Relaxed structures from a DFT study of Si on As's site at the Ga core of the 30° Shockley partial in GaAs (F-43m)

They can include metastable forms and reference structures, such as a clean host or a free molecule. Learned potentials proposed many of the starting structures, and made any amorphous part.

The defect in the dipole's cell (As287Ga288Si, charge -1), relaxed in r2SCAN:
576
Lattice="21.4436 -19.6645 0.9696 20.3312 19.6645 -0.8532 0 0 16.0337" pbc="T T T"
As 12.496 9.406 -0.36
Ga 28.723 10.223 -0.286
As 17.197 6.133 -0.184
As 24.153 6.12 -0.152
Ga 19.518 6.942 -0.152
Ga 26.459 6.935 -0.205
As 19.49 9.394 -0.164
As 26.427 9.387 -0.209
Ga 14.829 10.221 -0.234
Ga 21.806 10.207 -0.158
As 14.855 12.679 -0.21
Ga 24.114 13.478 -0.15
As 21.915 2.849 -0.072
Ga 17.263 3.683 -0.119
Ga 24.222 3.666 -0.098
As 21.806 12.662 -0.123
Ga 17.184 13.488 -0.133
As 24.138 15.933 -0.075
Ga 22.03 0.396 0.045
As 17.252 15.944 -0.049
Ga 19.579 16.776 -0.019
As 12.969 -0.455 0.14
Ga 15.216 0.415 0.052
Ga 26.858 -2.862 0.234
Ga 12.988 -2.916 0.287
As 31.638 -3.581 0.396
Ga 10.73 -6.305 0.47
Ga 31.636 -6.059 0.485
As 10.758 -3.895 0.476
As 8.392 -7.007 0.596
Ga 6.1 -2.899 0.721
Ga 33.995 -2.82 0.85
As 6.14 -0.425 0.861
Ga 3.901 0.445 0.967
As 41.224 -0.424 1.1
Ga 38.931 0.409 1.158
As 4.219 2.887 1.204
As 34.164 -0.372 1.277
Ga 6.58 3.692 1.266
As 6.637 6.148 1.368
Ga 34.487 3.744 1.506
As 34.525 6.188 1.537
Ga 8.983 6.937 1.555
Ga 11.332 10.259 1.616
As 11.428 2.811 1.682
As 32.189 2.991 1.674
As 13.691 6.13 1.721
Ga 29.909 6.994 1.673
As 29.891 9.435 1.695
As 9.583 -0.62 1.766
Ga 13.745 3.676 1.797
As 27.621 6.136 1.792
Ga 16.02 6.948 1.805
As 16.003 9.402 1.784
As 22.963 9.388 1.842
Ga 18.327 10.214 1.838
Ga 25.271 10.201 1.804
As 25.263 12.653 1.835
As 18.435 2.856 1.91
As 25.383 2.854 1.911
Ga 20.749 3.669 1.92
Ga 27.681 3.678 1.851
As 20.682 6.122 1.861
Ga 22.995 6.934 1.853
As 18.341 12.669 1.873
Ga 20.659 13.487 1.893
As 23.22 -0.421 2.049
As 30.042 -0.413 1.952
Ga 25.524 0.399 2.009
As 20.711 15.943 1.976
Ga 23.025 16.775 1.958
As 16.279 -0.416 2.112
Ga 11.767 0.399 2.074
Ga 18.578 0.408 2.069
As 18.728 -16.79 2.209
Ga 21.038 -15.958 2.176
As 21.041 -3.686 2.192
Ga 16.41 -2.868 2.216
Ga 23.354 -2.873 2.194
As 21.105 -13.502 2.251
Ga 16.496 -12.671 2.312
Ga 23.425 -12.682 2.261
As 16.501 -10.22 2.335
As 23.45 -10.226 2.288
Ga 18.81 -9.406 2.291
Ga 25.776 -9.41 2.33
As 18.789 -6.953 2.274
As 25.77 -6.954 2.304
Ga 21.102 -6.138 2.257
As 14.116 -3.704 2.306
As 28.054 -3.677 2.284
Ga 30.384 -2.828 2.323
Ga 14.156 -6.158 2.352
Ga 28.1 -6.132 2.372
Ga 9.557 -3.009 2.408
Ga 32.171 0.647 2.374
As 30.451 -10.253 2.481
Ga 11.876 -9.442 2.467
As 11.861 -6.998 2.496
As 32.795 -6.933 2.533
Ga 7.234 -6.2 2.615
As 7.252 -3.755 2.67
Ga 7.494 0.418 2.748
Ga 35.137 -6.149 2.755
As 35.19 -3.692 2.84
Ga 37.544 -2.894 2.935
As 2.833 -0.424 2.977
Ga 0.547 0.42 3.037
As 37.789 -0.438 3.146
Ga 35.503 0.359 3.242
As 7.796 2.831 3.259
As 35.615 2.852 3.461
Ga 10.17 3.592 3.607
As 10.164 6.075 3.593
Ga 33.378 6.986 3.562
As 12.496 9.406 3.649
Ga 31.083 3.841 3.69
As 31.05 6.258 3.68
Ga 12.495 6.934 3.699
Ga 28.737 10.223 3.719
As 14.929 2.853 3.845
As 28.841 2.857 3.842
As 17.192 6.125 3.825
Ga 26.465 6.948 3.801
As 19.492 9.393 3.843
As 26.432 9.4 3.798
Ga 14.828 10.222 3.776
As 14.848 12.683 3.805
As 21.919 2.852 3.934
Ga 17.256 3.671 3.894
Ga 24.223 3.668 3.91
As 24.16 6.123 3.855
Ga 19.515 6.938 3.858
Ga 21.809 10.209 3.85
As 21.818 12.666 3.884
Ga 17.179 13.488 3.881
Ga 24.131 13.487 3.857
As 24.183 15.947 3.929
Ga 22.064 0.401 4.043
Ga 28.919 0.372 3.98
As 17.235 15.943 3.973
Ga 19.561 16.774 3.995
As 19.768 -0.418 4.064
As 26.629 -0.425 4.058
Ga 15.059 0.41 4.086
As 22.183 -16.782 4.174
Ga 17.575 -15.967 4.231
Ga 24.511 -15.95 4.185
As 17.576 -3.69 4.218
As 24.533 -3.692 4.221
Ga 19.878 -2.87 4.186
As 12.734 -0.435 4.197
As 17.638 -13.506 4.299
As 24.584 -13.495 4.268
Ga 19.947 -12.684 4.264
Ga 26.916 -12.68 4.331
As 19.965 -10.227 4.292
Ga 22.282 -9.41 4.289
As 15.327 -6.964 4.341
As 22.267 -6.955 4.27
Ga 17.631 -6.142 4.279
Ga 24.59 -6.144 4.295
Ga 12.94 -2.884 4.299
Ga 26.856 -2.871 4.256
As 13.049 -10.241 4.439
As 26.952 -10.22 4.35
Ga 15.348 -9.413 4.351
As 29.301 -6.93 4.408
As 31.66 -3.584 4.405
Ga 29.288 -9.401 4.459
Ga 10.671 -6.141 4.487
Ga 31.636 -6.066 4.501
As 10.637 -3.661 4.5
As 8.384 -6.992 4.604
Ga 6.17 -2.901 4.722
As 6.416 -0.436 4.819
Ga 34.041 -2.852 4.855
Ga 4.089 0.418 4.939
Ga 32.254 0.643 4.86
As 41.151 -0.425 5.129
Ga 38.86 0.411 5.204
As 4.248 2.875 5.202
As 34.38 -0.435 5.276
Ga 6.596 3.682 5.26
As 6.647 6.142 5.365
Ga 34.509 3.747 5.486
As 34.533 6.19 5.545
As 32.227 2.971 5.639
Ga 8.988 6.936 5.558
Ga 11.331 10.261 5.626
As 11.386 2.787 5.713
As 13.679 6.112 5.733
Ga 29.903 7.002 5.711
As 29.889 9.441 5.715
Ga 13.725 3.651 5.814
Ga 27.673 3.68 5.829
As 27.617 6.137 5.798
Ga 16.011 6.937 5.813
As 16 9.394 5.79
Ga 18.326 10.208 5.844
Ga 25.269 10.197 5.814
As 25.257 12.648 5.85
As 18.44 2.857 5.916
As 25.377 2.852 5.92
Ga 20.752 3.67 5.928
As 20.683 6.122 5.869
Ga 22.996 6.933 5.858
As 22.961 9.386 5.851
As 18.345 12.663 5.878
Ga 20.663 13.486 5.896
As 30.243 -0.356 5.95
Ga 18.596 0.407 6.041
As 20.721 15.942 5.973
Ga 23.034 16.781 5.951
As 16.303 -0.421 6.06
As 23.195 -0.424 6.075
Ga 25.488 0.396 6.051
As 18.714 -16.788 6.222
Ga 21.028 -15.956 6.188
As 21.04 -3.687 6.205
Ga 16.41 -2.873 6.21
Ga 23.355 -2.875 6.206
As 21.1 -13.5 6.261
Ga 16.502 -12.669 6.319
Ga 23.42 -12.674 6.271
As 16.503 -10.218 6.348
As 23.451 -10.219 6.297
Ga 18.811 -9.405 6.302
Ga 25.779 -9.402 6.343
As 18.787 -6.952 6.287
As 25.779 -6.945 6.315
Ga 14.16 -6.162 6.346
Ga 21.1 -6.14 6.269
As 14.118 -3.709 6.285
As 28.08 -3.657 6.293
Ga 30.416 -2.791 6.334
Ga 11.626 0.387 6.27
Ga 11.876 -9.445 6.442
As 11.864 -7.003 6.437
Ga 28.112 -6.118 6.389
As 30.452 -10.255 6.49
As 32.79 -6.931 6.549
Ga 7.228 -6.213 6.634
Ga 9.523 -3.007 6.625
As 7.226 -3.772 6.716
Ga 35.131 -6.147 6.777
As 35.175 -3.69 6.881
As 2.87 -0.416 6.915
Ga 7.35 0.438 6.948
Ga 37.523 -2.882 6.958
Ga 0.578 0.42 6.993
As 37.703 -0.421 7.204
As 9.516 -0.613 7.254
Ga 35.402 0.435 7.343
As 7.758 2.856 7.288
As 35.597 2.897 7.483
Ga 10.148 3.609 7.63
As 10.155 6.085 7.605
Ga 33.37 6.991 7.568
Ga 31.086 3.722 7.679
As 31.069 6.178 7.678
Ga 12.491 6.935 7.706
As 12.497 9.403 7.654
Ga 28.723 10.223 7.731
As 28.813 2.882 7.839
As 17.197 6.133 7.834
Ga 26.459 6.935 7.812
As 26.426 9.387 7.808
Ga 14.83 10.218 7.782
As 14.856 12.676 7.812
Ga 29.009 0.436 7.924
As 21.915 2.849 7.945
As 14.949 2.853 7.852
Ga 17.263 3.683 7.899
Ga 24.222 3.666 7.92
As 24.152 6.12 7.865
Ga 19.518 6.942 7.866
As 19.49 9.394 7.854
Ga 21.806 10.207 7.859
As 21.806 12.662 7.895
Ga 17.185 13.487 7.883
Ga 24.114 13.478 7.867
As 24.138 15.933 7.942
As 26.704 -0.414 8.034
As 17.256 15.942 7.968
Ga 19.582 16.776 7.995
As 19.725 -0.417 8.082
Ga 15.215 0.415 8.069
Ga 22.03 0.396 8.063
As 22.191 -16.783 8.173
Ga 17.574 -15.962 8.248
Ga 24.519 -15.953 8.182
As 17.561 -3.685 8.228
As 24.545 -3.683 8.226
Ga 19.867 -2.868 8.195
As 12.969 -0.455 8.158
As 17.637 -13.503 8.311
As 24.587 -13.498 8.268
Ga 19.947 -12.683 8.275
Ga 26.921 -12.689 8.333
As 19.968 -10.226 8.301
Ga 22.284 -9.407 8.299
As 22.273 -6.953 8.278
Ga 17.619 -6.139 8.29
Ga 24.595 -6.138 8.304
Ga 12.987 -2.916 8.304
Ga 26.873 -2.865 8.268
As 13.027 -10.221 8.447
As 26.953 -10.227 8.357
Ga 15.336 -9.412 8.361
As 15.312 -6.959 8.352
As 29.299 -6.93 8.423
As 31.63 -3.578 8.423
Ga 29.287 -9.401 8.469
Ga 10.73 -6.305 8.487
Ga 31.634 -6.057 8.522
As 10.757 -3.895 8.493
As 8.392 -7.007 8.613
Ga 6.1 -2.899 8.738
Ga 33.994 -2.823 8.889
As 6.141 -0.425 8.878
Ga 3.902 0.444 8.984
As 41.222 -0.424 9.116
Ga 38.929 0.407 9.18
As 4.219 2.886 9.221
As 34.158 -0.373 9.304
Ga 6.58 3.691 9.283
As 6.636 6.147 9.385
Ga 34.486 3.743 9.525
As 34.525 6.187 9.553
Ga 8.981 6.938 9.572
Ga 11.332 10.262 9.629
As 11.428 2.812 9.699
As 32.189 2.986 9.694
As 13.69 6.132 9.738
Ga 29.909 6.993 9.689
As 29.891 9.434 9.711
As 9.583 -0.62 9.783
Ga 13.744 3.678 9.814
As 27.622 6.134 9.807
Ga 16.018 6.949 9.822
As 16 9.404 9.802
Ga 25.271 10.201 9.821
As 18.435 2.857 9.927
As 25.384 2.852 9.927
Ga 20.749 3.669 9.937
Ga 27.682 3.676 9.867
As 20.681 6.122 9.879
Ga 22.994 6.935 9.87
As 22.962 9.388 9.859
Ga 18.325 10.215 9.855
As 18.339 12.67 9.892
As 25.263 12.653 9.852
Ga 20.657 13.487 9.91
As 30.041 -0.43 9.966
Ga 25.528 0.396 10.028
As 20.71 15.943 9.994
Ga 23.024 16.775 9.976
As 16.279 -0.415 10.13
As 23.222 -0.422 10.065
Ga 11.767 0.399 10.091
Ga 18.578 0.408 10.086
As 18.728 -16.791 10.226
Ga 21.038 -15.958 10.193
As 21.044 -3.686 10.206
Ga 16.41 -2.868 10.233
Ga 23.359 -2.874 10.209
As 21.105 -13.503 10.268
Ga 16.495 -12.671 10.329
Ga 23.424 -12.682 10.278
As 23.449 -10.226 10.305
Ga 18.81 -9.406 10.307
Ga 25.775 -9.408 10.349
As 18.789 -6.953 10.29
As 25.772 -6.953 10.322
Ga 21.102 -6.138 10.273
As 14.116 -3.703 10.323
As 28.079 -3.667 10.298
As 16.501 -10.22 10.352
Ga 14.156 -6.158 10.369
Ga 28.1 -6.121 10.405
Ga 9.556 -3.009 10.425
Ga 30.438 -2.838 10.43
Ga 32.158 0.642 10.405
As 30.45 -10.255 10.501
Ga 11.876 -9.442 10.484
As 11.861 -6.998 10.513
As 32.789 -6.941 10.561
Ga 7.234 -6.2 10.632
As 7.251 -3.755 10.687
Ga 35.125 -6.14 10.77
Ga 7.494 0.418 10.765
As 35.192 -3.688 10.874
Ga 37.537 -2.898 10.948
As 2.832 -0.424 10.993
Ga 0.546 0.419 11.053
As 37.786 -0.441 11.164
Ga 35.499 0.36 11.271
As 7.796 2.831 11.276
As 35.615 2.854 11.478
Ga 10.17 3.593 11.624
As 10.164 6.076 11.61
Ga 33.378 6.987 11.578
Ga 31.083 3.841 11.707
As 31.05 6.259 11.697
Ga 12.494 6.939 11.716
As 12.493 9.409 11.666
Ga 28.737 10.223 11.736
As 17.191 6.126 11.843
Ga 26.466 6.947 11.817
As 26.432 9.399 11.814
Ga 14.824 10.229 11.793
As 14.841 12.688 11.822
As 14.928 2.855 11.862
As 28.84 2.858 11.857
Ga 17.255 3.673 11.911
Ga 24.224 3.667 11.925
As 24.161 6.123 11.871
Ga 19.514 6.939 11.875
As 19.49 9.394 11.861
Ga 21.807 10.21 11.867
As 21.817 12.667 11.901
Ga 17.171 13.49 11.898
Ga 24.129 13.487 11.874
As 24.181 15.947 11.947
Ga 28.926 0.372 11.993
As 21.92 2.852 11.951
As 17.231 15.946 11.989
Ga 19.556 16.773 12.011
As 19.769 -0.418 12.08
As 26.634 -0.428 12.074
Ga 15.058 0.411 12.103
Ga 22.066 0.4 12.059
As 22.182 -16.784 12.19
Ga 17.573 -15.966 12.249
Ga 24.509 -15.952 12.201
As 17.578 -3.69 12.234
As 24.534 -3.691 12.235
Ga 19.881 -2.87 12.201
As 12.733 -0.434 12.214
As 17.638 -13.506 12.316
As 24.582 -13.498 12.285
Ga 19.947 -12.684 12.281
Ga 26.913 -12.681 12.348
As 19.964 -10.227 12.309
Ga 22.281 -9.41 12.306
As 22.266 -6.956 12.287
Ga 17.631 -6.142 12.296
Ga 24.589 -6.144 12.31
Ga 12.941 -2.883 12.316
Ga 26.862 -2.878 12.265
As 26.949 -10.224 12.366
Ga 15.348 -9.413 12.368
As 15.327 -6.963 12.357
As 29.315 -6.932 12.422
Si 31.656 -3.576 12.429
As 13.049 -10.241 12.455
Ga 29.282 -9.393 12.475
Ga 10.671 -6.141 12.504
Ga 31.636 -5.981 12.508
As 10.637 -3.661 12.517
As 8.384 -6.992 12.621
Ga 6.168 -2.9 12.739
As 6.416 -0.436 12.836
Ga 33.943 -2.863 12.866
Ga 32.257 0.635 12.892
Ga 4.088 0.418 12.956
As 41.151 -0.426 13.146
Ga 38.86 0.409 13.22
As 4.248 2.875 13.219
As 34.383 -0.442 13.298
Ga 6.595 3.682 13.277
As 6.647 6.142 13.381
Ga 34.507 3.749 13.502
As 34.533 6.192 13.562
Ga 8.987 6.94 13.574
Ga 11.332 10.27 13.644
As 11.386 2.788 13.73
As 32.227 2.97 13.655
Ga 29.903 7.003 13.727
As 29.889 9.441 13.731
Ga 13.725 3.653 13.831
Ga 27.674 3.68 13.844
As 13.678 6.115 13.751
As 27.617 6.138 13.815
Ga 16.01 6.939 13.83
As 15.997 9.397 13.806
Ga 25.27 10.197 13.83
As 18.44 2.857 13.932
As 25.377 2.852 13.936
Ga 20.753 3.669 13.944
As 20.683 6.122 13.885
Ga 22.996 6.933 13.874
As 22.961 9.386 13.867
Ga 18.324 10.21 13.861
As 25.257 12.647 13.866
As 18.341 12.665 13.894
Ga 20.66 13.486 13.913
As 30.234 -0.358 13.969
As 20.717 15.943 13.991
Ga 23.031 16.781 13.968
As 16.304 -0.421 14.076
As 23.196 -0.424 14.092
Ga 18.596 0.407 14.057
Ga 25.49 0.396 14.062
As 18.713 -16.789 14.238
Ga 21.027 -15.957 14.205
As 21.04 -3.687 14.221
Ga 16.412 -2.873 14.226
Ga 23.355 -2.876 14.219
As 21.1 -13.5 14.278
Ga 16.502 -12.667 14.336
Ga 23.419 -12.675 14.288
As 23.45 -10.22 14.314
Ga 18.811 -9.405 14.319
As 18.787 -6.952 14.304
As 25.779 -6.946 14.329
Ga 21.1 -6.14 14.285
As 14.119 -3.708 14.301
As 28.073 -3.651 14.313
Ga 30.423 -2.812 14.284
Ga 11.626 0.388 14.287
As 16.503 -10.217 14.365
Ga 25.777 -9.402 14.357
Ga 14.161 -6.161 14.363
Ga 28.112 -6.111 14.386
As 30.453 -10.253 14.503
Ga 11.876 -9.445 14.458
As 11.865 -7.003 14.454
As 32.786 -6.932 14.548
Ga 9.523 -3.007 14.642
Ga 7.228 -6.213 14.651
As 7.225 -3.772 14.733
Ga 35.118 -6.135 14.793
As 35.169 -3.676 14.874
As 2.87 -0.416 14.932
Ga 37.512 -2.882 14.975
Ga 0.578 0.42 15.009
Ga 7.35 0.438 14.965
As 37.703 -0.419 15.221
As 9.516 -0.613 15.271
Ga 35.405 0.444 15.343
As 7.758 2.857 15.304
As 35.599 2.903 15.499
Ga 10.148 3.61 15.646
As 10.155 6.087 15.621
Ga 33.371 6.993 15.584
Ga 31.086 3.725 15.69
As 31.069 6.18 15.695
Ga 12.491 6.938 15.726
Ga 29.005 0.441 15.924
As 14.95 2.853 15.868
As 28.811 2.888 15.859
As 19.726 -0.417 16.098
As 26.702 -0.411 16.052
As 22.191 -16.783 16.189
Ga 24.519 -15.953 16.199
As 17.561 -3.685 16.244
As 24.535 -3.684 16.246
Ga 19.867 -2.868 16.211
Ga 17.575 -15.96 16.264
As 17.638 -13.501 16.327
As 24.587 -13.498 16.284
Ga 19.947 -12.682 16.292
Ga 26.922 -12.689 16.349
As 19.968 -10.225 16.318
Ga 22.284 -9.407 16.315
As 22.272 -6.953 16.295
Ga 17.619 -6.139 16.306
Ga 24.595 -6.138 16.316
As 26.953 -10.226 16.372
Ga 15.337 -9.412 16.378
As 15.312 -6.959 16.369
As 29.3 -6.929 16.428
As 13.028 -10.221 16.464
Ga 29.288 -9.4 16.479
